Relaxed structures: P63/mmc Re(10-11) on Pm-3m LaAlO3(110)

6 cells of Re(10-11) on 4 of LaAlO3(110), with [1-10-1] along [1-11]; the film is strained by +0.9% and −4.1% in the plane and +1.7% along its normal. The learned potential PET-MAD placed the film on the substrate, for up to three pairs of terminations. DFT then relaxed up to 6 Å on each side of the interface, with the rest of the substrate held and the rest of the film rigid, and the same atoms of each slab alone.

The interface (Al28La28O84Re72), relaxed in r2SCAN+rVV10:
212
Lattice="3.7748 5.3384 0 -11.3245 5.3384 0 0 0 44.8" pbc="T T F"
O -5.662 4.324 7.08
O -1.887 4.324 7.08
O 1.888 4.324 7.08
O -5.662 9.662 7.08
O -3.774 2.529 7.981
O 0.001 2.529 7.981
La -7.549 5.275 8.045
La -3.774 5.275 8.045
La 0.001 5.275 8.045
O -7.549 7.867 7.981
O -3.774 7.867 7.981
La -7.549 10.614 8.045
Al -5.661 2.825 8.154
Al -1.886 2.825 8.154
Al 1.889 2.825 8.154
Al -5.661 8.163 8.154
O -1.886 1.278 9.289
O -9.435 6.617 9.289
O -5.661 6.617 9.289
O -1.886 6.617 9.289
O -5.662 3.895 9.606
O -1.887 3.895 9.606
O 1.887 3.895 9.606
O -5.662 9.234 9.606
O 0 0.019 10.765
La -3.777 2.647 10.79
La -0.002 2.647 10.79
Al -9.436 5.342 10.764
Al -5.661 5.342 10.764
Al -1.886 5.342 10.764
Al 1.888 5.342 10.764
O -7.549 5.357 10.765
O -3.774 5.357 10.765
O 0 5.357 10.765
La -7.551 7.986 10.79
La -3.777 7.986 10.79
O -1.887 1.38 12.058
O -9.436 6.719 12.058
O -5.662 6.718 12.058
O -1.887 6.719 12.058
O -5.66 4.064 12.173
O -1.885 4.064 12.173
O 1.89 4.064 12.173
O -5.66 9.403 12.173
La 0 0 13.441
Al -5.662 2.669 13.441
O -3.775 2.669 13.441
Al -1.887 2.669 13.441
O 0 2.669 13.441
Al 1.887 2.669 13.441
La -7.55 5.338 13.441
La -3.775 5.338 13.441
La 0 5.338 13.441
O -7.55 8.008 13.441
Al -5.662 8.008 13.441
O -3.775 8.008 13.441
O -1.887 1.335 14.775
O -5.662 4.004 14.775
O -1.887 4.004 14.775
O 1.887 4.004 14.775
O -9.437 6.673 14.775
O -5.662 6.673 14.775
O -1.887 6.673 14.775
O -5.662 9.342 14.775
O 0 0 16.11
La -3.775 2.669 16.11
La 0 2.669 16.11
Al -9.437 5.338 16.11
O -7.55 5.338 16.11
Al -5.662 5.338 16.11
O -3.775 5.338 16.11
Al -1.887 5.338 16.11
O 0 5.338 16.11
Al 1.887 5.338 16.11
La -7.55 8.008 16.11
La -3.775 8.008 16.11
O -1.887 1.335 17.444
O -5.662 4.004 17.444
O -1.887 4.004 17.444
O 1.887 4.004 17.444
O -9.437 6.673 17.444
O -5.662 6.673 17.444
O -1.887 6.673 17.444
O -5.662 9.342 17.444
La 0 0 18.779
Al -5.662 2.669 18.779
O -3.775 2.669 18.779
Al -1.887 2.669 18.779
O 0 2.669 18.779
Al 1.887 2.669 18.779
La -7.55 5.338 18.779
La -3.775 5.338 18.779
La 0 5.338 18.779
O -7.55 8.008 18.779
Al -5.662 8.008 18.779
O -3.775 8.008 18.779
O -5.672 4.047 20.053
O -1.883 4.032 20.091
O 1.881 4.051 20.072
O -5.649 9.373 20.099
O -1.878 1.367 20.17
O -9.454 6.713 20.16
O -5.644 6.714 20.158
O -1.9 6.711 20.17
La -3.794 2.644 21.446
La 0.008 2.671 21.436
Al -5.669 5.321 21.434
O -3.791 5.318 21.426
O -7.535 5.416 21.408
La -3.792 7.993 21.43
Al -9.416 5.339 21.468
Al -1.9 5.326 21.465
Al 1.884 5.326 21.467
O -0.021 5.37 21.453
La -7.525 8.026 21.463
O -7.531 10.659 21.475
O -5.766 3.878 22.646
O 1.861 3.929 22.674
O -1.906 3.964 22.742
O -5.508 9.268 22.753
O -1.903 1.216 22.92
O -9.43 6.593 22.897
O -5.58 6.595 22.945
O -1.963 6.592 22.943
O -3.792 2.611 23.968
O -0.024 2.649 23.986
Al -1.901 2.676 24.033
Al 1.885 2.715 24.028
O -7.51 8.033 23.955
Al -5.66 2.714 24.119
La -3.815 5.301 24.096
La -7.496 5.357 24.099
La -0.034 5.299 24.204
La -11.293 5.366 24.176
Al -5.659 8.105 24.228
O -3.78 7.899 24.452
O -5.642 4.225 25.107
O 1.955 4.062 25.279
O -5.696 9.652 25.37
O -1.92 3.865 25.482
Re -3.813 7.443 26.804
Re -9.059 7.873 26.821
Re -2.603 2.381 26.917
Re 1.856 5.296 26.939
Re -8.443 5.448 26.929
Re -2.996 5.077 27.006
Re -5.619 4.269 27.115
Re -6.351 6.894 27.211
Re 0.035 1.512 27.305
Re -0.592 4.143 27.327
Re -1.218 6.91 27.269
Re -6.876 9.475 27.317
Re -4.566 6.027 29.008
Re -5.195 8.695 29.038
Re -3.945 3.359 29.064
Re 1.102 3.35 29.122
Re -9.612 5.997 29.137
Re 0.451 5.982 29.087
Re -2.713 7.949 29.203
Re -1.464 2.579 29.33
Re -7.097 5.258 29.267
Re -7.753 7.929 29.324
Re -2.08 5.278 29.351
Re 2.948 5.26 29.362
Re -5.944 7.039 31.144
Re 0.346 1.704 31.199
Re -5.326 4.393 31.158
Re -0.282 4.371 31.197
Re -0.916 7.072 31.163
Re -6.558 9.684 31.177
Re -2.809 3.635 31.494
Re 2.235 3.618 31.499
Re -8.447 6.278 31.502
Re -3.427 6.296 31.478
Re 1.594 6.288 31.514
Re -4.035 8.958 31.466
Re -1.026 2.728 33.293
Re -6.689 5.397 33.293
Re -1.656 5.397 33.293
Re 3.377 5.397 33.293
Re -7.318 8.067 33.293
Re -2.285 8.067 33.293
Re -3.548 1.977 33.639
Re -9.21 4.646 33.639
Re -4.177 4.646 33.639
Re 0.856 4.646 33.639
Re -9.839 7.316 33.639
Re -4.806 7.316 33.639
Re -1.741 1.122 35.491
Re -7.404 3.791 35.491
Re -2.37 3.791 35.491
Re 2.663 3.791 35.491
Re -8.033 6.461 35.491
Re -3 6.461 35.491
Re -4.905 3.026 35.758
Re 0.129 3.026 35.758
Re -10.567 5.695 35.758
Re -5.534 5.695 35.758
Re -0.501 5.695 35.758
Re -6.163 8.365 35.758
Re -3.143 2.204 37.557
Re -8.805 4.873 37.557
Re -3.772 4.873 37.557
Re 1.261 4.873 37.557
Re -9.434 7.543 37.557
Re -4.401 7.543 37.557
Re -0.558 1.3 37.816
Re -6.221 3.969 37.816
Re -1.188 3.969 37.816
Re -6.85 6.639 37.816
Re -1.817 6.639 37.816
Re -7.479 9.308 37.816

The strained slab of P63/mmc Re(10-11) alone (Re72), relaxed in r2SCAN+rVV10:
72
Lattice="3.7748 5.3384 0 -11.3245 5.3384 0 0 0 24" pbc="T T F"
Re -2.558 2.496 6.583
Re -8.223 5.167 6.582
Re -3.19 5.167 6.582
Re 1.843 5.167 6.582
Re -8.85 7.835 6.583
Re -3.817 7.834 6.583
Re 0.063 1.539 6.825
Re -5.599 4.21 6.825
Re -0.566 4.21 6.825
Re -6.229 6.878 6.825
Re -1.196 6.878 6.825
Re -6.857 9.549 6.825
Re -3.864 3.428 8.674
Re 1.169 3.428 8.674
Re -9.526 6.097 8.674
Re -4.493 6.097 8.675
Re 0.541 6.097 8.675
Re -5.122 8.766 8.674
Re -1.383 2.665 8.908
Re -7.045 5.334 8.907
Re -2.012 5.334 8.907
Re 3.021 5.334 8.908
Re -7.674 8.003 8.908
Re -2.641 8.003 8.908
Re 0.427 1.799 10.781
Re -5.235 4.468 10.781
Re -0.202 4.468 10.781
Re -5.864 7.137 10.781
Re -0.831 7.137 10.781
Re -6.493 9.806 10.781
Re -2.094 1.042 11.089
Re -7.756 3.711 11.089
Re -2.723 3.711 11.089
Re 2.31 3.711 11.089
Re -8.385 6.38 11.089
Re -3.352 6.38 11.089
Re -0.315 0.151 12.89
Re -5.977 2.82 12.89
Re -0.944 2.82 12.89
Re -6.606 5.489 12.89
Re -1.573 5.489 12.89
Re -7.236 8.158 12.89
Re -3.466 2.069 13.236
Re -9.128 4.738 13.236
Re -4.095 4.738 13.236
Re 0.938 4.738 13.236
Re -9.757 7.407 13.236
Re -4.724 7.407 13.236
Re -1.659 1.214 15.088
Re -7.321 3.883 15.088
Re -2.288 3.883 15.088
Re 2.745 3.883 15.088
Re -7.95 6.552 15.088
Re -2.917 6.552 15.088
Re -4.822 3.118 15.356
Re 0.211 3.118 15.356
Re -10.485 5.787 15.356
Re -5.452 5.787 15.356
Re -0.418 5.787 15.356
Re -6.081 8.457 15.356
Re -3.061 2.296 17.154
Re -8.723 4.965 17.154
Re -3.69 4.965 17.154
Re 1.343 4.965 17.154
Re -9.352 7.635 17.154
Re -4.319 7.635 17.154
Re -0.476 1.392 17.413
Re -6.138 4.061 17.413
Re -1.105 4.061 17.413
Re -6.767 6.731 17.413
Re -1.734 6.731 17.413
Re -7.397 9.4 17.413
